Relaxed structures from a DFT study of one V atom on free-standing monolayer 1H-WS2 with a vacancy of one W and all its six S neighbours

They can include metastable forms and reference structures, such as a clean host or a free molecule. Learned potentials proposed many of the starting structures, and made any amorphous part.

A slab (S48VW26, net moment 3 μB), relaxed in r2SCAN+rVV10:
75
Lattice="14.2655 8.2362 0 -14.2655 8.2362 0 0 0 17" pbc="T T F"
S 2.921 1.726 6.89
S -4.787 4.532 6.87
S -1.549 4.454 6.887
S 1.518 4.514 6.866
S 4.691 4.534 6.897
S 7.883 4.557 6.891
S -9.694 7.347 6.9
S -6.417 7.308 6.892
S -3.201 7.277 6.9
S -0.033 7.319 6.892
S 3.129 7.324 6.891
S 6.335 7.322 6.899
S 9.605 7.303 6.886
S -8.032 10.052 6.897
S -4.806 10.052 6.891
S -1.608 10.095 6.898
S 1.516 10.118 6.897
S 4.699 10.092 6.892
S 7.919 10.068 6.87
S 6.268 12.821 6.896
S -3.178 12.853 6.866
S 3.028 12.91 6.9
S -0.063 13.031 6.891
S 11.329 9.899 7.131
W 1.363 2.73 8.428
W 4.62 2.695 8.446
W -3.187 5.406 8.441
W -6.387 5.476 8.45
W 3.118 5.471 8.443
W 6.296 5.47 8.447
W -11.344 8.148 8.448
W -8.03 8.228 8.449
W -4.808 8.211 8.449
W -1.617 8.236 8.447
W 4.722 8.247 8.448
W 7.961 8.245 8.441
W -3.207 10.988 8.444
W 3.097 11.029 8.449
W 6.301 10.981 8.449
W 9.505 10.952 8.391
W -0.051 11.076 8.447
W 4.647 13.757 8.45
W -1.711 13.879 8.428
W 1.51 13.938 8.448
W -1.263 2.716 8.528
W -0.022 5.466 8.453
W 11.252 7.924 8.528
W 1.543 8.259 8.451
W -6.409 10.959 8.451
W -4.773 13.71 8.453
V -0.018 16.453 8.896
S 2.892 1.717 10
S -4.767 4.501 9.982
S -1.566 4.471 10.033
S 1.526 4.499 10.009
S 4.688 4.536 9.998
S 7.879 4.556 10.009
S -9.697 7.35 9.997
S -6.416 7.309 10.006
S -3.204 7.273 9.993
S -0.034 7.323 10.01
S 3.131 7.319 10.004
S 6.337 7.326 9.993
S 9.581 7.309 10.033
S -8.035 10.05 10.003
S -4.801 10.053 10.004
S -1.612 10.097 9.998
S 1.517 10.121 10.004
S 4.7 10.09 10.006
S 7.956 10.066 9.981
S 6.267 12.822 10
S -3.162 12.853 10.009
S 3.025 12.911 9.997
S -0.069 13.063 10
S 12.447 9.254 10.134

A slab (S48VW26, net moment 3 μB), relaxed in r2SCAN+rVV10:
75
Lattice="14.2655 8.2362 0 -14.2655 8.2362 0 0 0 17" pbc="T T F"
S 2.954 1.721 6.823
S -4.756 4.547 6.79
S -1.547 4.454 6.832
S 1.528 4.496 6.812
S 4.711 4.546 6.837
S -7.965 4.598 6.828
S 7.919 4.591 6.835
S -6.385 7.329 6.831
S -3.177 7.303 6.836
S -0.017 7.318 6.836
S 3.144 7.328 6.832
S 6.352 7.335 6.836
S 9.635 7.348 6.831
S -9.659 7.36 6.833
S -8.001 10.076 6.839
S -4.774 10.085 6.832
S -1.582 10.118 6.837
S 1.538 10.126 6.839
S 4.725 10.101 6.83
S 7.949 10.081 6.79
S -3.129 12.9 6.812
S 3.062 12.92 6.833
S -0.014 13.051 6.822
S -2.907 1.678 6.919
W -4.719 2.724 8.31
W -1.301 2.606 8.404
W 1.384 2.671 8.354
W 4.642 2.708 8.387
W -3.168 5.423 8.372
W -0.022 5.45 8.389
W -9.581 5.531 8.385
W -6.353 5.485 8.381
W 3.131 5.471 8.382
W 6.321 5.49 8.387
W 9.535 5.53 8.388
W -11.313 8.14 8.382
W 11.358 8.058 8.402
W -7.999 8.246 8.385
W -4.778 8.237 8.387
W -1.595 8.253 8.388
W 1.558 8.262 8.391
W 4.743 8.256 8.386
W 7.985 8.268 8.371
W -6.377 10.992 8.39
W -3.172 11.025 8.381
W 3.124 11.039 8.385
W 6.339 10.995 8.381
W -0.024 11.097 8.387
W -1.621 13.938 8.354
W 1.558 13.962 8.381
V -0.19 0.108 8.866
S 2.911 1.713 9.935
S -1.569 4.42 9.931
S -4.735 4.505 9.91
S 1.531 4.473 9.923
S 4.706 4.549 9.936
S -7.963 4.597 9.933
S 7.922 4.596 9.944
S -6.384 7.323 9.938
S -3.18 7.288 9.931
S -0.019 7.313 9.945
S 3.146 7.322 9.941
S 6.364 7.346 9.93
S -9.664 7.361 9.931
S 9.654 7.384 9.93
S -8.004 10.072 9.94
S -4.769 10.086 9.941
S -1.587 10.121 9.937
S 1.541 10.131 9.94
S 4.731 10.102 9.938
S 7.996 10.084 9.91
S -3.108 12.909 9.923
S 3.058 12.924 9.931
S -0.029 13.095 9.935
S -1.853 1.068 10.21

A slab (S48VW26, net moment 5 μB), relaxed in r2SCAN+rVV10:
75
Lattice="14.2655 8.2362 0 -14.2655 8.2362 0 0 0 17" pbc="T T F"
S -1.512 0.874 6.893
S 2.95 1.766 6.935
S -1.578 4.399 6.95
S -8.013 4.626 6.948
S -4.791 4.56 6.919
S 1.536 4.574 6.919
S 4.705 4.586 6.95
S 7.899 4.609 6.944
S -6.432 7.343 6.945
S -0.042 7.327 6.944
S 3.137 7.366 6.942
S 9.668 7.402 6.95
S -8.022 10.093 6.944
S -4.812 10.072 6.942
S -1.619 10.104 6.949
S 1.514 10.136 6.944
S 4.691 10.134 6.945
S 7.92 10.104 6.919
S -3.194 12.855 6.92
S -0.055 13.033 6.935
S -3.209 7.282 6.959
S -9.712 7.389 6.956
S 6.355 7.374 6.959
S 3.01 12.952 6.956
W -1.062 2.622 8.5
W 4.642 2.74 8.5
W -4.861 2.805 8.501
W 1.441 2.809 8.5
W -3.211 5.405 8.5
W -6.398 5.51 8.5
W -0.036 5.471 8.5
W 3.135 5.525 8.5
W 6.312 5.517 8.5
W 9.509 5.531 8.5
W -9.628 5.558 8.5
W 11.463 7.845 8.5
W -11.36 8.201 8.5
W -4.818 8.231 8.5
W -1.622 8.246 8.5
W -8.039 8.27 8.5
W 1.537 8.281 8.5
W 4.728 8.292 8.5
W 7.98 8.315 8.5
V 14.174 8.286 8.5
W -6.403 11 8.5
W -3.217 10.995 8.5
W 6.295 11.022 8.5
W -0.053 11.081 8.5
W 3.084 11.062 8.5
W -1.712 13.82 8.5
W 1.482 13.972 8.5
S -3.209 7.282 10.042
S -9.712 7.389 10.044
S 6.355 7.374 10.042
S 3.01 12.952 10.044
S -1.512 0.874 10.108
S 2.95 1.766 10.065
S -1.578 4.399 10.05
S -8.013 4.626 10.052
S -4.791 4.561 10.081
S 1.536 4.574 10.081
S 4.705 4.586 10.051
S 7.899 4.609 10.057
S -6.432 7.343 10.055
S -0.042 7.327 10.057
S 3.137 7.366 10.058
S 9.668 7.402 10.051
S -8.022 10.093 10.056
S -4.812 10.072 10.058
S -1.619 10.104 10.051
S 1.513 10.136 10.056
S 4.691 10.134 10.055
S 7.92 10.104 10.082
S -3.194 12.854 10.081
S -0.055 13.033 10.065

A slab (S48VW26, net moment 3 μB), relaxed in r2SCAN+rVV10:
75
Lattice="14.2655 8.2362 0 -14.2655 8.2362 0 0 0 17" pbc="T T F"
S -2.956 1.706 6.947
S -4.725 4.531 6.949
S -1.547 4.459 6.946
S 1.553 4.459 6.946
S 4.731 4.531 6.949
S -7.94 4.583 6.946
S -9.625 7.346 6.945
S -6.356 7.317 6.945
S -3.156 7.304 6.945
S 0.003 7.299 6.946
S 3.162 7.304 6.945
S 6.362 7.317 6.945
S 9.63 7.346 6.946
S -11.303 9.943 6.947
S -7.972 10.063 6.949
S -4.744 10.081 6.945
S -1.559 10.109 6.949
S 1.564 10.109 6.949
S 4.75 10.081 6.945
S 7.978 10.063 6.949
S -6.32 12.82 6.946
S -3.085 12.898 6.946
S 3.091 12.898 6.946
S 0.003 13.054 6.947
W -1.401 2.646 8.5
W 1.407 2.646 8.5
W -4.665 2.693 8.5
W -3.144 5.448 8.5
W 0.003 5.43 8.5
W 3.15 5.448 8.5
W -9.558 5.518 8.5
W -6.333 5.477 8.5
W 6.339 5.477 8.5
W -11.267 8.126 8.5
W 11.272 8.125 8.5
V -14.262 8.236 8.5
W -7.969 8.235 8.5
W -4.752 8.234 8.5
W -1.574 8.244 8.5
W 1.58 8.244 8.5
W 4.758 8.234 8.5
W 7.974 8.235 8.5
W -9.594 10.929 8.5
W -6.35 10.982 8.5
W -3.144 11.02 8.5
W 3.149 11.019 8.5
W 6.356 10.982 8.5
W 0.003 11.08 8.5
W -4.702 13.754 8.5
W -1.589 13.931 8.501
W 1.594 13.93 8.5
S -2.956 1.706 10.053
S -4.725 4.531 10.051
S -1.547 4.459 10.054
S 1.553 4.459 10.054
S 4.731 4.531 10.051
S -7.939 4.584 10.054
S -9.624 7.346 10.055
S -6.356 7.317 10.055
S -3.156 7.304 10.055
S 0.003 7.299 10.054
S 3.162 7.304 10.055
S 6.362 7.317 10.055
S 9.63 7.345 10.055
S -11.303 9.942 10.053
S -7.973 10.063 10.051
S -4.744 10.081 10.055
S -1.559 10.109 10.051
S 1.564 10.109 10.051
S 4.75 10.081 10.055
S 7.978 10.063 10.051
S -6.32 12.82 10.054
S -3.086 12.898 10.055
S 3.091 12.898 10.055
S 0.003 13.053 10.054
